Relaxed structures: Fm-3m Pt(111) on P-3m1 MgBr2(0001)

13 cells of Pt(111) on 7 of MgBr2(0001), with [4-1-3] along [5-4-10]; the film is strained by +0.8% and +0.8% in the plane and −0.9% along its normal. The learned potential PET-MAD placed the film on the substrate, for up to three pairs of terminations. DFT then relaxed up to 6 Å on each side of the interface, with the rest of the substrate held and the rest of the film rigid, and the same atoms of each slab alone.

The interface (Br42Mg21Pt78), relaxed in r2SCAN+rVV10:
141
Lattice="-1.9118 9.9341 0 -7.6472 -6.6227 0 0 0 43.2" pbc="T T F"
Br -7.645 -2.206 6.71
Br -3.822 -2.206 6.71
Br -5.733 1.105 6.71
Br -1.91 1.105 6.71
Br -7.645 4.416 6.71
Br -3.822 4.416 6.71
Br -1.91 7.728 6.71
Mg -5.735 -3.309 8.212
Mg -7.647 0.002 8.212
Mg -3.823 0.002 8.212
Mg 0 0.002 8.212
Mg -5.735 3.314 8.212
Mg -1.912 3.314 8.212
Mg -3.823 6.625 8.212
Br -7.645 -4.414 9.707
Br -5.733 -1.102 9.707
Br -1.909 -1.103 9.707
Br -7.645 2.209 9.707
Br -3.821 2.209 9.707
Br -5.733 5.52 9.707
Br -1.909 5.52 9.707
Br -7.647 -2.208 12.967
Br -3.824 -2.208 12.967
Br -5.735 1.104 12.967
Br -1.912 1.104 12.967
Br -7.647 4.415 12.967
Br -3.824 4.415 12.967
Br -1.912 7.727 12.967
Mg -5.735 -3.311 14.465
Mg -7.647 0 14.465
Mg -3.824 0 14.465
Mg 0 0 14.465
Mg -5.735 3.311 14.465
Mg -1.912 3.311 14.465
Mg -3.824 6.623 14.465
Br -7.647 -4.415 15.962
Br -5.735 -1.104 15.962
Br -1.912 -1.104 15.962
Br -7.647 2.208 15.962
Br -3.824 2.208 15.962
Br -5.735 5.519 15.962
Br -1.912 5.519 15.962
Br -7.639 -2.202 19.162
Br -3.811 -2.197 19.16
Br -5.731 1.116 19.163
Br -1.899 1.119 19.161
Br -7.639 4.428 19.16
Br -3.817 4.429 19.162
Br -1.901 7.738 19.161
Mg -7.636 -6.611 20.657
Mg -5.724 -3.3 20.658
Mg -7.64 0.008 20.66
Mg -3.813 0.013 20.655
Mg -5.728 3.325 20.659
Mg -1.905 3.325 20.66
Mg -3.812 6.635 20.661
Br -3.815 2.219 22.15
Br -7.631 -4.406 22.167
Br -5.725 -1.096 22.15
Br -1.9 -1.087 22.152
Br -7.643 2.226 22.162
Br -5.734 5.526 22.161
Br -1.901 5.53 22.153
Pt -7.275 -4.589 25.299
Pt -5.652 -2.293 25.323
Pt -8.447 -2.04 25.334
Pt -1.247 -0.264 25.317
Pt -4.035 -0.005 25.333
Pt -6.826 0.249 25.334
Pt -2.419 2.285 25.327
Pt -5.207 2.537 25.327
Pt -8.006 2.791 25.306
Pt -3.593 4.831 25.339
Pt -6.385 5.088 25.311
Pt -1.979 7.125 25.336
Pt -4.773 7.381 25.334
Pt -7.416 -6.213 27.572
Pt -5.804 -3.919 27.575
Pt -4.188 -1.629 27.596
Pt -6.98 -1.368 27.596
Pt -2.563 0.659 27.593
Pt -5.358 0.922 27.596
Pt -8.154 1.18 27.592
Pt -0.945 2.955 27.587
Pt -3.739 3.209 27.598
Pt -6.535 3.47 27.579
Pt -2.125 5.505 27.602
Pt -4.922 5.758 27.595
Pt -3.303 8.05 27.596
Pt -4.328 -3.252 29.802
Pt -7.116 -2.995 29.798
Pt -2.708 -0.958 29.805
Pt -5.502 -0.7 29.805
Pt -8.294 -0.442 29.806
Pt -1.083 1.335 29.796
Pt -3.879 1.59 29.804
Pt -6.676 1.852 29.8
Pt -2.26 3.881 29.805
Pt -5.058 4.137 29.802
Pt -7.853 4.395 29.792
Pt -3.443 6.43 29.807
Pt -1.823 8.729 29.799
Pt -7.261 -4.606 32.01
Pt -5.643 -2.313 32.01
Pt -8.437 -2.058 32.01
Pt -1.231 -0.275 32.01
Pt -4.025 -0.021 32.01
Pt -6.819 0.234 32.01
Pt -2.407 2.272 32.01
Pt -5.202 2.527 32.01
Pt -7.996 2.781 32.01
Pt -3.584 4.819 32.01
Pt -6.378 5.074 32.01
Pt -1.966 7.112 32.01
Pt -4.76 7.366 32.01
Pt -7.408 -6.217 34.236
Pt -5.79 -3.924 34.236
Pt -4.173 -1.632 34.236
Pt -6.967 -1.377 34.236
Pt -2.555 0.661 34.236
Pt -5.349 0.915 34.236
Pt -8.143 1.17 34.236
Pt -0.937 2.953 34.236
Pt -3.731 3.208 34.236
Pt -6.526 3.463 34.236
Pt -2.114 5.5 34.236
Pt -4.908 5.755 34.236
Pt -3.29 8.047 34.236
Pt -4.322 -3.241 36.501
Pt -7.117 -2.986 36.501
Pt -2.705 -0.948 36.501
Pt -5.499 -0.694 36.501
Pt -8.293 -0.439 36.501
Pt -1.087 1.344 36.501
Pt -3.881 1.599 36.501
Pt -6.675 1.854 36.501
Pt -2.264 3.891 36.501
Pt -5.058 4.146 36.501
Pt -7.852 4.401 36.501
Pt -3.44 6.438 36.501
Pt -1.822 8.731 36.501

The strained slab of Fm-3m Pt(111) alone (Pt78), relaxed in r2SCAN+rVV10:
78
Lattice="-1.9118 9.9341 0 -7.6472 -6.6227 0 0 0 25.6" pbc="T T F"
Pt -7.263 -4.598 7.197
Pt -5.645 -2.305 7.197
Pt -8.439 -2.051 7.197
Pt -1.233 -0.268 7.197
Pt -4.027 -0.013 7.197
Pt -6.822 0.242 7.197
Pt -2.41 2.28 7.197
Pt -5.204 2.534 7.197
Pt -7.998 2.789 7.197
Pt -3.586 4.827 7.197
Pt -6.38 5.082 7.197
Pt -1.968 7.119 7.197
Pt -4.763 7.374 7.197
Pt -7.412 -6.216 9.463
Pt -5.794 -3.923 9.463
Pt -4.176 -1.631 9.463
Pt -6.97 -1.376 9.463
Pt -2.558 0.662 9.463
Pt -5.353 0.917 9.463
Pt -8.147 1.171 9.463
Pt -0.941 2.954 9.463
Pt -3.735 3.209 9.463
Pt -6.529 3.464 9.463
Pt -2.117 5.502 9.463
Pt -4.912 5.756 9.463
Pt -3.294 8.049 9.463
Pt -4.324 -3.246 11.688
Pt -7.119 -2.991 11.688
Pt -2.707 -0.954 11.688
Pt -5.501 -0.699 11.688
Pt -8.295 -0.444 11.688
Pt -1.089 1.339 11.688
Pt -3.883 1.594 11.688
Pt -6.677 1.848 11.688
Pt -2.265 3.886 11.688
Pt -5.06 4.141 11.688
Pt -7.854 4.396 11.688
Pt -3.442 6.433 11.688
Pt -1.824 8.726 11.688
Pt -7.264 -4.605 13.912
Pt -5.646 -2.312 13.912
Pt -8.44 -2.058 13.912
Pt -1.234 -0.275 13.912
Pt -4.028 -0.02 13.912
Pt -6.822 0.235 13.912
Pt -2.41 2.273 13.912
Pt -5.205 2.527 13.912
Pt -7.999 2.782 13.912
Pt -3.587 4.82 13.912
Pt -6.381 5.074 13.912
Pt -1.969 7.112 13.912
Pt -4.763 7.367 13.912
Pt -7.411 -6.216 16.138
Pt -5.793 -3.924 16.138
Pt -4.176 -1.631 16.138
Pt -6.97 -1.376 16.138
Pt -2.558 0.661 16.138
Pt -5.352 0.916 16.138
Pt -8.146 1.171 16.138
Pt -0.94 2.954 16.138
Pt -3.734 3.209 16.138
Pt -6.529 3.463 16.138
Pt -2.117 5.501 16.138
Pt -4.911 5.756 16.138
Pt -3.293 8.048 16.138
Pt -4.325 -3.24 18.403
Pt -7.12 -2.985 18.403
Pt -2.708 -0.948 18.403
Pt -5.502 -0.693 18.403
Pt -8.296 -0.438 18.403
Pt -1.09 1.345 18.403
Pt -3.884 1.599 18.403
Pt -6.678 1.854 18.403
Pt -2.267 3.892 18.403
Pt -5.061 4.147 18.403
Pt -7.855 4.401 18.403
Pt -3.443 6.439 18.403
Pt -1.825 8.732 18.403
